Relaxed structures from a DFT study of interstitial Si in SiGe (F-43m); an ordered alloy

They can include metastable forms, forms that only their symmetry keeps from distorting, and reference structures, such as a clean host or a free molecule. Many lattices were held, and may come from another functional. Learned potentials proposed many of the starting structures, and made any amorphous part.

A supercell with the defect (108 Ge and 109 Si atoms, charge +1, net moment 1 μB), relaxed in HSE06:
217
Lattice="-0.0001 0 -16.6403 16.6402 0 0.0001 0 -16.6402 0" pbc="T T T"
Ge 5.54 -16.638 -16.637
Ge 8.323 -13.861 -16.633
Ge 0.008 -11.086 -16.639
Ge 11.094 -11.089 -16.638
Ge 13.87 -8.325 -16.636
Ge -0.001 -5.536 -16.63
Ge 2.775 -2.773 -16.637
Ge 11.081 -16.474 -16.535
Si 14.01 -2.78 -16.54
Si 1.392 -15.25 -15.25
Si 6.93 -15.25 -15.255
Si 4.161 -12.48 -15.251
Si 12.482 -9.707 -15.25
Si 15.261 -6.939 -15.253
Si 12.489 -4.154 -15.271
Si 4.159 -1.386 -15.25
Si 9.697 -1.41 -15.253
Si 12.535 -15.175 -15.171
Si 9.712 -12.473 -15.247
Si 15.265 -12.469 -15.249
Si 1.391 -9.705 -15.249
Si 6.928 -9.713 -15.248
Si 9.691 -6.952 -15.244
Si 4.153 -6.94 -15.247
Si 1.394 -4.157 -15.244
Si 6.911 -4.181 -15.243
Si 15.305 -1.373 -15.2
Ge 2.777 -16.637 -13.864
Ge 8.307 -16.629 -13.862
Ge 0.003 -13.865 -13.865
Ge 5.549 -13.863 -13.866
Ge 2.776 -11.093 -13.866
Ge 8.319 -11.093 -13.863
Ge 13.872 -11.088 -13.863
Ge 0.007 -8.32 -13.864
Ge 5.546 -8.323 -13.865
Ge 11.094 -8.324 -13.863
Ge 8.317 -5.551 -13.862
Ge 13.884 -5.558 -13.865
Ge 2.775 -5.55 -13.862
Ge 5.542 -2.774 -13.862
Ge 11.092 -13.823 -13.822
Ge 0.039 -2.776 -13.827
Ge 11.101 -2.778 -13.845
Ge 13.878 -0.003 -13.835
Si 4.165 -15.251 -12.48
Si 9.708 -15.252 -12.476
Si 15.267 -15.247 -12.463
Si 1.39 -12.478 -12.479
Si 6.935 -12.481 -12.478
Si 12.491 -12.453 -12.452
Si 4.16 -9.708 -12.478
Si 9.706 -9.707 -12.476
Si 15.258 -9.702 -12.479
Si 1.387 -6.932 -12.476
Si 6.93 -6.937 -12.477
Si 12.479 -6.932 -12.481
Si 4.16 -4.162 -12.475
Si 9.704 -4.168 -12.47
Si 15.259 -4.16 -12.474
Si 1.41 -1.378 -12.456
Si 6.932 -1.39 -12.478
Si 12.481 -1.386 -12.458
Ge 0.01 -16.637 -11.081
Ge 11.09 -16.636 -11.086
Ge 2.777 -13.865 -11.094
Ge 8.319 -13.869 -11.092
Ge 13.871 -13.861 -11.083
Ge 0.002 -11.091 -11.094
Ge 5.547 -11.095 -11.094
Ge 11.093 -11.081 -11.079
Ge 2.772 -8.321 -11.093
Ge 8.318 -8.322 -11.093
Ge 13.869 -8.317 -11.096
Ge 11.095 -5.551 -11.09
Ge -0.001 -5.548 -11.09
Ge 5.546 -5.55 -11.092
Ge 2.783 -2.775 -11.081
Ge 8.319 -2.773 -11.092
Ge 13.872 -2.777 -11.086
Ge 5.548 0 -11.094
Si 6.933 -15.255 -9.708
Si 12.481 -15.251 -9.704
Si 1.395 -15.248 -9.701
Si 4.161 -12.48 -9.707
Si 9.708 -12.484 -9.708
Si 15.259 -12.473 -9.702
Si 1.387 -9.706 -9.706
Si 6.932 -9.71 -9.708
Si 12.483 -9.699 -9.706
Si 4.157 -6.935 -9.707
Si 9.706 -6.936 -9.708
Si 15.253 -6.934 -9.707
Si 1.384 -4.16 -9.707
Si 6.932 -4.162 -9.708
Si 12.48 -4.162 -9.705
Si 4.166 -1.386 -9.707
Si 9.704 -1.387 -9.705
Si 15.257 -1.386 -9.704
Ge 0.006 -13.86 -8.319
Ge 5.548 -13.869 -8.323
Ge 11.094 -13.867 -8.32
Ge 2.773 -11.093 -8.322
Ge 8.317 -11.103 -8.327
Ge 13.87 -11.083 -8.323
Ge 5.543 -8.324 -8.324
Ge 11.091 -8.325 -8.326
Ge 16.638 -8.319 -8.322
Ge 13.865 -5.551 -8.32
Ge 2.765 -5.55 -8.325
Ge 8.318 -5.549 -8.323
Ge 0 -2.774 -8.319
Ge 5.542 -2.777 -8.325
Ge 11.091 -2.775 -8.322
Ge 2.785 0.002 -8.324
Ge 8.316 -0.003 -8.321
Ge 13.868 0.001 -8.321
Si 4.165 -15.253 -6.934
Si 9.702 -15.253 -6.938
Si 15.257 -15.25 -6.94
Si 1.39 -12.476 -6.931
Si 6.932 -12.484 -6.938
Si 12.481 -12.47 -6.945
Si 4.158 -9.708 -6.935
Si 9.704 -9.717 -6.948
Si 15.254 -9.7 -6.931
Si 1.382 -6.935 -6.936
Si 6.928 -6.937 -6.94
Si 12.479 -6.947 -6.943
Si 4.148 -4.162 -6.945
Si 9.704 -4.163 -6.937
Si 15.253 -4.164 -6.936
Si 1.398 -1.387 -6.946
Si 6.92 -1.388 -6.944
Si 12.479 -1.388 -6.94
Ge 0.022 -16.63 -5.566
Ge 2.779 -13.865 -5.551
Ge 13.876 -13.848 -5.564
Ge 5.545 -11.099 -5.553
Ge 11.095 -11.09 -5.556
Ge 2.767 -8.322 -5.552
Ge 8.31 -8.341 -5.566
Ge 5.527 -5.555 -5.565
Ge 11.084 -5.57 -5.565
Ge 2.772 -2.773 -5.551
Ge 8.297 -2.783 -5.565
Ge 13.863 -2.774 -5.554
Ge 11.092 -0.004 -5.556
Ge 8.319 -13.868 -5.549
Ge 0.001 -11.087 -5.55
Ge 13.867 -8.314 -5.542
Ge 16.638 -5.547 -5.546
Ge 5.548 -0.001 -5.546
Si 1.397 -15.247 -4.162
Si 6.933 -15.25 -4.159
Si 12.46 -15.218 -4.197
Si 4.161 -12.48 -4.161
Si 9.703 -12.471 -4.171
Si 15.261 -12.472 -4.162
Si 1.385 -9.704 -4.16
Si 6.927 -9.716 -4.166
Si 12.481 -9.709 -4.165
Si 9.697 -6.966 -4.183
Si 4.15 -6.939 -4.165
Si 15.255 -6.926 -4.152
Si 1.389 -4.162 -4.164
Si 6.903 -4.17 -4.181
Si 12.496 -4.206 -4.192
Si 4.157 -1.386 -4.165
Si 9.661 -1.369 -4.193
Si 15.294 -1.406 -4.2
Ge 13.997 -16.515 -2.911
Ge 10.929 -2.936 -2.937
Ge 2.777 -16.636 -2.775
Ge 5.547 -13.865 -2.771
Ge 0.045 -13.823 -2.781
Ge 11.102 -13.84 -2.783
Ge 2.775 -11.09 -2.778
Ge 8.317 -11.093 -2.775
Ge 13.872 -11.088 -2.776
Ge 5.511 -8.355 -2.785
Ge 0 -8.316 -2.771
Ge 11.087 -8.332 -2.781
Ge 8.201 -5.667 -2.836
Ge 2.771 -5.549 -2.775
Ge 13.865 -5.544 -2.753
Ge 0.016 -2.765 -2.772
Ge 5.535 -2.78 -2.781
Ge 8.31 -0.003 -2.765
Si 9.563 -4.306 -1.455
Si 4.161 -15.251 -1.387
Si 9.705 -15.224 -1.417
Si 15.312 -15.199 -1.399
Si 1.409 -12.459 -1.381
Si 6.934 -12.479 -1.386
Si 12.486 -12.468 -1.383
Si 4.144 -9.719 -1.383
Si 9.704 -9.711 -1.387
Si 15.257 -9.705 -1.386
Si 6.872 -6.995 -1.381
Si 12.48 -6.956 -1.394
Si 1.382 -6.926 -1.385
Si 4.155 -4.163 -1.386
Si 15.257 -4.134 -1.381
Si 1.398 -1.381 -1.384
Si 6.911 -1.388 -1.392
Si 13.029 -0.892 -1.022
Ge 11.351 -2.521 -0.522
Ge 0.008 -16.633 -0.005
Ge 2.777 -13.864 0.001
Ge 13.887 -13.85 -0.007
Ge 5.544 -11.095 0.001
Ge 2.768 -8.318 0.002
Ge 8.309 -8.334 -0.002
Ge 5.531 -5.561 -0.002
Ge 11.072 -5.587 -0.021
Ge 8.276 -2.805 -0.02
